Computed properties of Ti6PtAg (Pm-3)

Ti6PtAg was derived from Nb6PtAg (Pm-3; itself a constructed crystal) by replacing Nb by Ti.

How was it computed?
Structure relaxed by r2SCAN in our DFT code. Relaxed separately: PBEsol (our DFT code).

Computing times, on virtual CPUs of a shared AMD EPYC server
Method | k-points | One run
r2SCAN (our DFT code) | 7×7×7 | 30 s on 1 CPU
PBEsol (our DFT code) | 7×7×7 | 17 s on 1 CPU
r2SCAN+rVV10 (VASP) | 7×7×7 | not given
mBEEF (VASP) | 7×7×7 | not given
HSE06 (our DFT code) | 6×6×6 | 67 s on 4 CPUs
HSE12s+SOC (our DFT code) | 6×6×6 | 1.8 min on 16 CPUs
PBEsol+DMFT (w2dynamics) | 8×8×8 | not given
One run is the wall time to compute the 8-atom cell from scratch, at fixed geometry with those k-points, plus any analysis of its bands, orbitals and charges, which differs between methods. DMFT's k-points and times are for primitive cells, which can have fewer atoms, and one run covers its bands and all the iterations of its loop.

The resistivity is only the part that phonons cause in a perfect, ordered crystal, by the Boltzmann equation with harmonic phonons and no thermal expansion. In tests, half of 74 compounds measured 1.1 to 2 times r2SCAN's value, or 1.2 to 2.1 times PBEsol's, in part from their defects. A quarter measured more, carbides often several times as much, and a few about a third less than was computed. Spin-orbit coupling is left out, and can matter with Pt: in tests with Ta, W, Re, Ir and Pt, leaving it out put the resistivity 4 to 36% low. With a mean free path under about 3 nm a real metal's resistivity begins to saturate. That is left out, and may be why PBEsol puts titanium's and vanadium's about 25% high. Vanadium's is 60% high in r2SCAN, which makes its coupling too strong.

What does the calculation predict?
Property | r2SCAN | PBEsol
Formation energy (eV/atom) | −0.336 | −0.353
Volume per atom (Å³) | 16.26 | 15.84
Resistivity from phonons at 300 K (mean over directions), in μΩ cm | 63 | 53
Bulk modulus (GPa) | n/a | 152

It has no band gap in r2SCAN, and the states at the Fermi level are mainly Ti d. It has none in HSE06 or HSE12s+SOC either. Dynamical mean-field theory (PBEsol+DMFT in w2dynamics; U = 3.7 eV and J = 0.57 eV on Ti d) describes the paramagnet at 600 K. Such results depend on U and J. The paramagnet is a Fermi liquid. It has a mass enhancement of 1.2 and no large unscreened d moment.

What is known of its stability?
At 0 K, r2SCAN finds no imaginary vibration in a supercell of 64 atoms.

Where are the atoms?
data_Ti6PtAg
_symmetry_space_group_name_H-M 'Pm-3'
_symmetry_Int_Tables_number 200
_cell_length_a 5.067
_cell_length_b 5.067
_cell_length_c 5.067
_cell_angle_alpha 90
_cell_angle_beta 90
_cell_angle_gamma 90
loop_
_atom_site_label
_atom_site_fract_x
_atom_site_fract_y
_atom_site_fract_z
Ti1 0 0.5 0.2444
Ag1 0.5 0.5 0.5
Pt1 0 0 0